Relaxed structures from a DFT study of an O vacancy near the interface of amorphous HfO2 on amorphous InGaZnO4

They can include metastable forms and reference structures, such as a clean host or a free molecule. Learned potentials proposed many of the starting structures, and made any amorphous part.

A reaction's end (Ga20H2Hf40In20O159Zn20, charge +2), relaxed in r2SCAN:
261
Lattice="11 0 0 0 11 0 0 0 26.3517" pbc="T T T"
O 7.939 1.046 0.106
In 1.781 9.297 0.245
O 4.375 5.733 0.359
H 5.292 8.555 0.395
Ga 0.878 4.341 0.702
O 3.645 8.42 0.662
O 10.364 5.58 0.881
H 5.056 0.226 0.956
In 9.603 2.138 0.953
Zn 5.23 2.15 1.098
O 0.307 7.927 1.094
O 7.498 9.766 1.477
Zn 7.052 7.633 1.749
O 7.228 5.533 1.754
O 1.887 5.392 1.927
In 9.726 9.593 1.876
O 0.808 10.29 1.859
In 1.873 1.072 1.987
O 0.712 2.848 1.976
Zn 7.32 0.639 2.093
In 3.719 6.655 2.143
In 4.809 9.79 2.111
O 3.646 2.212 2.24
Ga 9.046 5.539 2.277
O 8.884 7.551 2.333
O 6.654 2.471 2.386
Ga 0.734 6.786 2.493
O 9.299 0.724 2.618
O 9.223 3.658 2.691
O 5.386 7.881 2.8
Zn 2.987 3.888 2.878
Zn 6.256 4.279 2.974
O 3.17 10.57 3.041
O 2.077 7.88 3.073
O 4.544 4.989 3.428
O 5.882 0.029 3.513
O 10.504 5.95 3.629
Ga 1.56 9.621 3.635
Zn 4.237 1.115 3.832
In 0.125 3.849 3.822
O 10.437 9.316 3.944
Zn 8.15 2.543 3.982
O 1.183 0.729 4.136
In 10.184 0.411 4.647
O 2.022 4.09 4.552
O 7.689 6.069 4.551
In 9.176 7.651 4.556
In 5.797 7.28 4.805
O 7.333 8.742 4.936
Ga 6.861 10.468 4.938
O 6.721 3.388 5.042
O 3.686 6.895 4.965
O 10.156 2.706 5.229
O 8.175 0.792 5.258
O 3.711 1.867 5.489
O 2.034 9.466 5.471
In 3.653 4.884 5.573
Ga 7.272 4.903 5.928
In 2.004 0.677 6.13
Zn 5.397 2.269 6.172
Ga 3.013 8.069 6.167
O 5.647 5.694 6.332
O 5.976 0.174 6.392
O 9.938 7.569 6.501
O 10.951 10.788 6.529
O 4.792 8.54 6.708
Zn 0.407 8.845 6.833
Ga 10.619 3.117 6.984
Ga 7.737 1.059 7.151
O 0.089 4.829 7.435
O 8.356 4.944 7.411
O 1.851 7.481 7.442
Ga 4.877 10.198 7.518
O 0.989 1.98 7.623
O 3.299 4.546 7.587
Ga 9.774 6.153 7.623
O 6.475 2.343 7.737
O 3.13 10.748 7.714
O 9.191 2.224 7.808
Zn 5.548 7.027 7.768
Zn 1.755 5.654 8.13
O 8.453 10.636 8.071
In 10.395 0.438 8.476
O 7.207 7.311 8.696
O 0.586 9.577 8.855
In 7.8 3.537 8.969
O 5.75 10.466 9.084
Zn 2.01 2.314 9.191
Ga 4.199 4.566 9.288
O 4.515 6.474 9.281
In 7.564 9.231 9.283
Ga 2.37 10.025 9.276
O 10.264 6.725 9.355
Zn 5.496 1.445 9.489
O 3.927 2.708 9.56
O 6.094 4.507 10.044
O 3.651 8.934 9.991
O 2.408 5.424 10.124
Ga 10.894 8.385 10.108
O 2.145 0.501 10.293
O 7.187 1.991 10.29
O 10.098 0.968 10.436
O 9.049 4.007 10.595
In 6.336 6.625 10.573
Ga 3.158 7.176 10.559
O 9.265 9.08 10.623
Ga 9.639 5.734 10.804
O 1.331 2.79 10.967
O 1.402 7.935 11.083
O 6.48 8.798 11.103
Ga 4.918 9.881 11.107
O 5.06 0.709 11.344
In 8.313 0.669 11.374
Zn 0.652 0.611 11.586
In 3.377 1.862 11.593
O 8.182 6.464 11.634
Zn 6.751 3.341 11.733
Ga 1.704 4.443 11.655
O 0.005 5.251 11.925
O 4.548 6.767 11.9
O 3.487 3.935 12.16
In 9.876 3.24 12.442
In 8.57 8.461 12.57
O 0.259 9.943 12.559
O 4.207 9.424 12.767
O 7.926 2.18 12.899
Ga 4.466 5.24 12.893
Ga 1.048 8.326 12.971
O 8.055 10.514 13.031
O 10.749 1.548 13.204
O 6.192 4.543 13.165
O 2.606 0.997 13.314
O 2.005 6.678 13.439
O 10.378 7.492 13.378
Zn 5.497 8.247 13.45
O 1.141 3.907 13.594
Zn 7.762 5.812 13.736
O 7.198 7.636 13.858
Zn 10.246 10.708 13.948
O 9.366 4.604 13.99
Hf 0.206 5.725 14.13
Zn 3.267 10.315 14.143
Hf 1.405 2.11 14.456
Hf 7.41 0.964 14.614
O 4.249 5.497 14.726
O 1.839 8.843 14.733
O 5.641 2.241 15.038
Hf 2.985 7.113 15.251
O 4.694 8.208 15.293
Hf 5.672 4.218 15.375
O 8.948 10.863 15.393
O 0.649 0.299 15.514
O 8.414 2.346 15.726
O 7.326 5.219 15.726
O 6.075 10.819 15.711
O 2.864 2.596 15.83
O 1.633 5.641 15.82
O 0.073 2.773 15.931
O 10.182 6.004 15.923
O 3.334 10.719 16.049
Hf 9.185 4.249 16.192
Hf 4.514 1.244 16.493
Hf 9.983 1.133 16.569
Hf 5.836 9.019 16.731
Hf 1.292 9.716 16.683
O 7.511 8.022 16.905
O 2.398 7.829 17.121
O 10.802 8.239 17.124
O 5.368 4.232 17.311
Hf 0.597 6.39 17.431
Hf 1.753 3.322 17.458
O 10.878 4.312 17.649
O 10.457 10.575 17.821
O 5.082 7.37 17.866
O 5.851 1.438 18.019
O 8.305 4.564 17.976
Hf 6.745 6.07 18.075
Hf 9.031 8.726 18.108
O 3.463 2.242 18.243
O 9.316 1.946 18.314
O 2.232 10.222 18.334
O 2.118 5.104 18.536
O 5.09 9.883 18.496
O 7.943 10.368 18.557
O 1.017 1.95 18.652
Hf 3.537 8.456 18.941
Hf 5.218 3.177 19.108
O 8.122 7.13 19.156
Hf 9.814 3.74 19.291
O 10.584 6.075 19.314
Hf 9.648 0.385 19.633
Hf 2.547 0.81 19.637
Hf 6.296 0.21 19.712
O 5.827 5.259 19.652
O 1.656 7.716 19.652
O 9.957 8.891 19.971
O 6.812 2.44 20.178
O 4.542 1.226 20.346
Hf 1.389 5.703 20.341
O 0.492 0.136 20.604
O 8.631 4.712 20.572
O 4.266 7.556 20.612
O 2.979 9.869 20.576
O 4.139 3.789 20.743
O 0.429 3.977 20.717
O 9.648 2.174 20.792
O 8.092 0.131 20.922
Hf 9.248 6.634 20.855
Hf 0.806 9.079 20.97
O 2.265 1.943 21.361
O 5.982 9.86 21.43
Hf 4.7 5.656 21.505
Hf 7.557 3.417 21.744
O 0.144 6.978 21.727
Hf 0.376 2.189 21.842
O 7.884 7.754 21.825
O 2.558 5.898 21.951
Hf 4.182 9.136 22.148
O 6.524 5.105 22.244
Hf 4.117 2.309 22.251
Hf 7.923 9.706 22.345
O 2.055 8.646 22.563
O 10.045 9.52 22.577
O 4.026 0.173 22.76
O 6.141 2.292 22.933
O 8.96 5.596 22.89
O 5.089 7.295 23.029
O 4.159 4.232 23.178
O 8.671 2.819 23.339
O 0.617 0.762 23.444
Hf 1.482 6.921 23.372
O 0.366 3.339 23.514
Hf 7.267 6.646 23.506
O 8.431 0.023 24.069
O 7.268 8.704 24.088
O 3.204 2.081 24.217
Hf 9.671 4.363 24.349
O 3.962 9.187 24.413
Hf 10.43 10.379 24.352
O 0.084 5.986 24.594
O 2.907 6.269 24.649
Hf 4.014 0.183 24.706
Hf 7.228 2.027 24.697
O 5.886 5.741 24.814
O 0.633 8.623 24.879
O 5.96 0.27 25.035
Hf 1.177 2.05 24.985
Hf 4.008 4.264 25.139
Hf 4.526 7.292 25.113
O 8.459 6.383 25.294
O 8.152 3.649 25.623
O 5.5 2.958 25.741
Hf 7.43 9.971 25.714
O 10.823 0.776 25.917
O 10.718 3.329 25.931
Hf 10.191 7.23 25.88
O 2.257 3.644 26
O 9.377 9.24 25.972
O 2.456 0.338 26.117
Zn 6.978 5.069 26.263
O 6.125 8.253 26.322

A reaction's end (Ga20H2Hf40In20O159Zn20, charge +2), relaxed in r2SCAN:
261
Lattice="11 0 0 0 11 0 0 0 26.3517" pbc="T T T"
O 7.918 1.13 0.136
O 5.975 8.588 0.219
In 1.719 9.325 0.22
O 4.378 5.753 0.469
H 5.176 0.431 0.6
Ga 0.878 4.355 0.711
O 3.45 8.313 0.68
O 10.389 5.614 0.886
In 9.639 2.144 0.965
H 4.623 0.555 1.113
O 0.226 7.976 1.117
Zn 5.276 2.704 1.192
O 7.667 9.848 1.52
Zn 7.007 7.551 1.658
O 7.211 5.474 1.756
O 0.777 10.31 1.849
In 1.885 1.07 1.9
In 4.841 9.458 1.932
In 9.732 9.575 1.9
O 0.729 2.843 1.971
O 1.837 5.351 2.021
Zn 7.336 0.701 2.096
O 3.667 2.202 2.181
Ga 9.038 5.548 2.247
In 3.664 6.542 2.28
O 8.814 7.511 2.326
O 6.616 2.478 2.506
Ga 0.687 6.802 2.48
O 9.308 0.844 2.682
O 9.241 3.69 2.676
O 3.252 10.5 2.782
O 5.397 7.683 2.85
Zn 2.942 3.762 2.994
O 2.036 7.856 3.11
Zn 6.366 4.341 3.178
O 5.866 10.854 3.326
O 4.527 4.832 3.502
O 10.476 5.973 3.642
Ga 1.642 9.643 3.576
Zn 4.283 0.983 3.709
In 0.113 3.884 3.81
O 10.396 9.296 3.944
Zn 8.255 2.501 3.995
O 1.264 0.649 4.083
In 9.149 7.623 4.549
In 10.234 0.375 4.629
O 1.978 4.018 4.641
O 7.656 6.007 4.573
Ga 6.858 10.425 4.816
O 3.679 6.814 4.938
In 5.801 7.245 4.866
O 7.326 8.702 4.949
O 6.809 3.348 5.076
O 8.187 0.715 5.223
O 10.183 2.66 5.197
O 3.767 1.79 5.363
O 2.158 9.488 5.396
In 3.657 4.818 5.605
Ga 7.281 4.87 5.988
In 2.062 0.647 6.096
Zn 5.44 2.197 6.093
Ga 3.001 8.025 6.104
O 5.961 0.114 6.279
O 5.64 5.638 6.373
O 9.917 7.534 6.499
O 0.01 10.74 6.503
O 4.783 8.47 6.683
Zn 0.392 8.805 6.83
Ga 10.642 3.079 6.958
Ga 7.75 0.983 7.102
O 0.092 4.793 7.423
O 1.828 7.45 7.374
Ga 4.895 10.151 7.45
O 8.366 4.909 7.456
O 1.015 1.944 7.59
O 3.283 4.507 7.611
Ga 9.785 6.121 7.627
O 6.483 2.256 7.705
O 3.159 10.726 7.701
O 9.206 2.173 7.766
Zn 5.532 6.994 7.794
O 8.483 10.579 8.033
Zn 1.75 5.635 8.131
In 10.414 0.401 8.45
O 7.201 7.277 8.7
O 0.601 9.539 8.845
In 7.811 3.46 8.961
O 5.776 10.423 9.007
Zn 2.019 2.288 9.17
Ga 4.201 4.527 9.305
O 4.508 6.435 9.301
In 7.569 9.202 9.267
Ga 2.389 10.003 9.258
O 10.281 6.696 9.356
Zn 5.498 1.383 9.45
O 3.937 2.667 9.55
O 6.102 4.469 10.038
O 3.655 8.901 9.987
O 2.388 5.408 10.124
Ga 10.901 8.363 10.111
O 2.141 0.474 10.276
O 7.176 1.946 10.287
O 10.095 0.934 10.409
O 9.044 3.973 10.591
In 6.339 6.593 10.579
Ga 3.152 7.148 10.576
O 9.268 9.053 10.618
Ga 9.639 5.702 10.796
O 1.343 2.759 10.95
O 1.404 7.921 11.094
O 6.482 8.779 11.093
Ga 4.909 9.832 11.119
O 5.049 0.657 11.301
In 8.32 0.641 11.373
Zn 0.647 0.607 11.569
In 3.382 1.832 11.575
O 8.187 6.437 11.633
Zn 6.739 3.321 11.722
Ga 1.7 4.41 11.652
O 10.999 5.22 11.927
O 4.549 6.747 11.908
O 3.502 3.917 12.125
In 9.854 3.23 12.455
In 8.575 8.443 12.569
O 0.265 9.944 12.565
O 4.201 9.396 12.78
O 7.918 2.162 12.894
Ga 4.462 5.215 12.898
Ga 1.048 8.326 12.979
O 8.082 10.5 13.042
O 10.762 1.55 13.197
O 6.189 4.523 13.165
O 2.629 0.998 13.318
O 10.383 7.479 13.374
O 2.005 6.679 13.453
Zn 5.493 8.22 13.466
O 1.175 3.907 13.592
Zn 7.759 5.791 13.727
O 7.2 7.618 13.851
Zn 10.244 10.714 13.949
O 9.375 4.596 13.998
Hf 0.214 5.715 14.133
Zn 3.27 10.31 14.152
Hf 1.419 2.109 14.457
Hf 7.419 0.97 14.63
O 4.245 5.493 14.727
O 1.836 8.844 14.742
O 5.65 2.251 15.065
Hf 2.98 7.111 15.262
O 4.696 8.199 15.308
Hf 5.672 4.228 15.396
O 8.96 10.881 15.407
O 0.654 0.308 15.521
O 8.426 2.358 15.73
O 7.334 5.213 15.707
O 6.082 10.826 15.72
O 2.872 2.602 15.835
O 1.637 5.635 15.84
O 0.09 2.792 15.931
O 10.189 6.011 15.922
O 3.343 10.719 16.054
Hf 9.179 4.266 16.203
Hf 4.513 1.252 16.506
Hf 9.997 1.156 16.582
Hf 5.83 9.031 16.742
Hf 1.283 9.72 16.688
O 7.505 8.035 16.927
O 2.39 7.838 17.128
O 10.792 8.249 17.139
O 5.376 4.279 17.337
Hf 0.589 6.399 17.446
Hf 1.747 3.342 17.457
O 10.865 4.327 17.662
O 10.444 10.59 17.836
O 5.074 7.395 17.891
O 5.849 1.472 18.029
O 8.294 4.603 17.987
Hf 6.732 6.097 18.122
Hf 9.024 8.745 18.128
O 3.46 2.272 18.248
O 9.313 1.976 18.317
O 2.221 10.238 18.334
O 5.077 9.917 18.494
O 1.017 1.953 18.632
O 2.1 5.123 18.556
O 7.935 10.389 18.574
Hf 3.526 8.482 18.945
Hf 5.203 3.208 19.127
O 8.106 7.165 19.195
Hf 9.793 3.783 19.31
O 10.571 6.092 19.339
Hf 9.628 0.414 19.64
Hf 2.541 0.832 19.637
Hf 6.282 0.237 19.717
O 5.829 5.29 19.699
O 1.648 7.735 19.655
O 9.957 8.889 19.987
O 6.8 2.48 20.194
O 4.534 1.269 20.347
Hf 1.376 5.728 20.366
O 0.474 0.157 20.609
O 8.621 4.757 20.603
O 4.243 7.583 20.62
O 2.967 9.892 20.574
O 0.422 3.997 20.723
O 9.638 2.2 20.787
O 4.124 3.833 20.764
O 8.072 0.157 20.937
Hf 9.243 6.694 20.895
Hf 0.809 9.096 20.967
O 2.253 1.963 21.355
O 5.958 9.889 21.418
Hf 4.684 5.711 21.552
Hf 0.362 2.201 21.835
Hf 7.528 3.47 21.757
O 0.15 7.025 21.751
O 7.869 7.815 21.87
O 2.546 5.93 21.983
Hf 4.172 9.145 22.16
Hf 4.097 2.36 22.256
O 6.503 5.144 22.308
Hf 7.857 9.766 22.383
O 2.05 8.691 22.569
O 9.97 9.568 22.598
O 4.049 0.201 22.739
O 8.944 5.66 22.911
O 6.115 2.324 22.96
O 5.075 7.357 23.035
O 4.152 4.292 23.204
O 8.661 2.848 23.322
O 0.577 0.795 23.445
Hf 1.516 6.97 23.415
O 0.352 3.371 23.501
Hf 7.221 6.71 23.533
O 8.355 0.082 24.092
O 7.142 8.754 24.15
O 3.143 2.095 24.176
Hf 9.669 4.401 24.328
O 3.908 9.248 24.441
Hf 10.372 10.413 24.354
O 0.095 6.013 24.595
Hf 3.974 0.24 24.671
Hf 7.224 2.067 24.704
O 2.96 6.391 24.715
O 5.858 5.913 24.911
O 0.606 8.656 24.862
Hf 1.156 2.094 24.963
O 5.892 0.355 25.166
Hf 3.969 4.452 25.157
O 8.439 6.437 25.316
Hf 4.566 7.489 25.319
O 8.148 3.7 25.582
O 5.5 3.137 25.739
Hf 7.396 9.994 25.785
O 10.815 0.804 25.923
O 10.709 3.363 25.93
Hf 10.173 7.262 25.862
O 9.345 9.25 25.908
O 2.249 3.709 25.975
O 2.444 0.368 26.115
Zn 6.939 5.053 26.259

A reaction's end (Ga20H2Hf40In20O159Zn20, charge +2), relaxed in HSE06:
261
Lattice="11 0 0 0 11 0 0 0 26.3517" pbc="T T T"
O 8.028 1.137 0.094
O 6.062 8.535 0.157
In 1.711 9.23 0.344
O 4.404 5.783 0.451
H 3.467 0.221 0.593
Ga 0.851 4.361 0.694
O 3.507 8.332 0.67
H 5.066 0.269 0.943
O 10.378 5.615 0.886
In 9.676 2.131 0.996
Zn 5.197 2.203 1.099
O 0.174 7.965 1.165
O 7.694 9.863 1.501
Zn 6.968 7.493 1.629
O 7.185 5.447 1.736
In 9.71 9.527 1.947
In 4.93 9.598 1.864
O 0.763 10.293 1.897
O 0.67 2.868 1.978
O 1.856 5.368 1.956
Zn 7.344 0.678 2.103
In 1.755 1.09 2.14
O 3.565 2.155 2.207
Ga 9.004 5.533 2.244
In 3.677 6.62 2.23
O 8.77 7.483 2.346
O 6.577 2.432 2.426
Ga 0.671 6.753 2.484
O 9.317 0.86 2.718
O 9.217 3.688 2.685
O 5.375 7.778 2.818
O 3.225 10.461 2.835
Zn 2.974 3.827 2.915
Zn 6.275 4.244 3.067
O 2.02 7.831 3.067
O 5.896 10.861 3.418
O 4.515 4.909 3.478
O 10.467 5.95 3.643
Ga 1.684 9.593 3.609
Zn 4.269 0.94 3.726
In 0.086 3.887 3.84
Zn 8.237 2.479 3.99
O 10.323 9.276 3.976
O 1.208 0.627 4.162
O 1.987 4.036 4.573
O 7.649 6.002 4.566
In 9.108 7.598 4.569
In 10.19 0.329 4.68
In 5.785 7.224 4.804
O 3.67 6.86 4.948
Ga 6.849 10.395 4.892
O 6.772 3.322 5.041
O 7.295 8.668 5.002
O 10.174 2.658 5.213
O 8.178 0.691 5.274
O 3.746 1.713 5.397
O 2.102 9.449 5.432
In 3.616 4.87 5.573
Ga 7.248 4.846 5.947
In 2.043 0.62 6.142
Zn 5.423 2.172 6.101
Ga 3.01 8.032 6.159
O 5.622 5.641 6.328
O 5.969 0.098 6.354
O 9.909 7.494 6.498
O 10.987 10.721 6.538
O 4.769 8.474 6.724
Zn 0.377 8.772 6.835
Ga 10.621 3.05 6.976
Ga 7.729 0.975 7.143
O 0.066 4.765 7.434
O 8.327 4.889 7.431
O 1.819 7.427 7.389
Ga 4.882 10.139 7.501
O 0.999 1.924 7.601
O 3.284 4.519 7.575
Ga 9.755 6.088 7.625
O 6.475 2.264 7.713
O 3.137 10.689 7.722
O 9.193 2.159 7.795
Zn 5.541 6.971 7.772
Zn 1.732 5.61 8.126
O 8.457 10.575 8.081
In 10.389 0.372 8.468
O 7.183 7.279 8.715
O 0.585 9.519 8.86
In 7.792 3.463 8.961
O 5.76 10.415 9.055
Zn 2.013 2.262 9.178
Ga 4.189 4.532 9.281
O 4.5 6.428 9.287
In 7.556 9.187 9.292
Ga 2.364 9.985 9.283
O 10.245 6.663 9.357
Zn 5.49 1.393 9.473
O 3.924 2.681 9.547
O 6.095 4.476 10.026
O 3.636 8.896 10.008
O 2.387 5.396 10.12
Ga 10.887 8.324 10.101
O 2.137 0.469 10.28
O 7.17 1.952 10.294
O 10.086 0.908 10.414
O 9.003 3.963 10.621
In 6.32 6.592 10.572
Ga 3.149 7.135 10.569
O 9.262 9.015 10.616
Ga 9.609 5.689 10.809
O 1.345 2.751 10.956
O 1.392 7.903 11.083
O 6.469 8.769 11.1
Ga 4.905 9.838 11.114
O 5.021 0.665 11.309
In 8.321 0.678 11.384
Zn 0.643 0.612 11.573
In 3.371 1.842 11.575
Ga 1.692 4.403 11.643
O 8.159 6.432 11.634
Zn 6.759 3.354 11.716
O 10.987 5.206 11.917
O 4.539 6.731 11.893
O 3.482 3.913 12.145
In 9.85 3.243 12.481
In 8.571 8.448 12.556
O 0.275 9.948 12.567
O 4.214 9.406 12.782
O 7.921 2.175 12.9
Ga 4.449 5.214 12.897
Ga 1.04 8.326 12.965
O 8.085 10.512 13.022
O 10.759 1.568 13.202
O 6.175 4.53 13.172
O 2.622 1.014 13.314
O 2 6.695 13.447
O 10.377 7.482 13.35
Zn 5.511 8.249 13.476
O 1.16 3.916 13.595
Zn 7.746 5.811 13.728
O 7.218 7.646 13.851
Zn 10.252 10.723 13.944
O 9.376 4.611 13.997
Hf 0.217 5.729 14.121
Zn 3.258 10.323 14.135
Hf 1.42 2.12 14.459
Hf 7.419 0.978 14.627
O 4.244 5.505 14.724
O 1.833 8.85 14.74
O 5.653 2.261 15.08
Hf 2.982 7.132 15.253
O 4.706 8.204 15.315
Hf 5.667 4.239 15.397
O 8.952 10.89 15.394
O 0.652 0.312 15.51
O 8.438 2.366 15.716
O 7.335 5.212 15.694
O 6.08 10.834 15.717
O 2.872 2.607 15.841
O 1.64 5.665 15.822
O 0.105 2.787 15.943
O 10.196 6.018 15.909
O 3.336 10.733 16.044
Hf 9.178 4.278 16.185
Hf 4.517 1.251 16.51
Hf 9.996 1.157 16.564
Hf 5.843 9.034 16.744
Hf 1.302 9.733 16.685
O 7.517 8.044 16.94
O 2.402 7.856 17.126
O 10.804 8.258 17.137
O 5.396 4.294 17.342
Hf 0.594 6.404 17.426
Hf 1.754 3.345 17.464
O 10.875 4.341 17.645
O 10.463 10.6 17.817
O 5.092 7.41 17.895
O 5.859 1.476 18.03
O 8.306 4.616 17.968
Hf 6.742 6.108 18.133
Hf 9.043 8.75 18.131
O 3.474 2.278 18.245
O 9.334 1.976 18.299
O 2.244 10.252 18.333
O 2.102 5.139 18.539
O 5.093 9.926 18.488
O 7.958 10.399 18.573
O 1.038 1.98 18.668
Hf 3.534 8.499 18.943
Hf 5.222 3.204 19.122
O 8.13 7.175 19.197
Hf 9.805 3.781 19.281
O 10.59 6.119 19.323
Hf 9.661 0.411 19.626
Hf 2.559 0.837 19.645
Hf 6.314 0.243 19.717
O 5.837 5.297 19.701
O 1.67 7.755 19.668
O 9.977 8.949 19.984
O 6.817 2.478 20.19
O 4.553 1.28 20.34
Hf 1.39 5.755 20.351
O 0.508 0.173 20.605
O 8.627 4.751 20.564
O 4.264 7.585 20.616
O 2.996 9.897 20.575
O 0.424 4.025 20.696
O 9.659 2.207 20.753
O 4.165 3.828 20.774
O 8.113 0.164 20.934
Hf 9.266 6.67 20.884
Hf 0.82 9.111 20.989
O 2.276 1.978 21.366
O 6.017 9.878 21.406
Hf 4.704 5.709 21.551
Hf 7.548 3.482 21.746
O 0.176 7.024 21.74
Hf 0.37 2.239 21.796
O 7.925 7.812 21.864
O 2.569 5.923 21.969
Hf 4.228 9.129 22.13
Hf 4.119 2.361 22.25
O 6.515 5.144 22.302
Hf 7.937 9.757 22.366
O 2.086 8.687 22.575
O 10.074 9.547 22.612
O 4.129 0.207 22.704
O 8.954 5.642 22.851
O 6.147 2.348 22.951
O 5.124 7.347 23.017
O 4.141 4.253 23.228
O 8.702 2.863 23.298
O 0.545 0.861 23.406
Hf 1.555 6.964 23.406
O 0.352 3.438 23.463
Hf 7.245 6.712 23.523
O 8.458 0.077 24.07
O 7.213 8.767 24.113
O 3.127 2.001 24.217
Hf 9.636 4.466 24.332
O 4.003 9.247 24.392
Hf 10.442 10.428 24.363
Hf 4.115 0.212 24.612
O 0.125 6.03 24.593
Hf 7.296 2.064 24.663
O 2.997 6.398 24.698
Hf 1.139 2.203 24.874
O 5.886 5.904 24.903
O 0.675 8.671 24.922
O 6.015 0.368 25.043
Hf 3.983 4.465 25.178
O 8.514 6.422 25.231
Hf 4.615 7.49 25.314
O 8.105 3.739 25.519
O 5.48 3.12 25.794
Hf 10.189 7.273 25.85
Hf 7.443 9.994 25.765
O 0.058 0.793 25.927
O 10.666 3.361 25.917
O 2.227 3.746 25.942
O 9.388 9.261 25.896
O 2.717 0.202 26.318
Zn 6.766 4.884 26.307
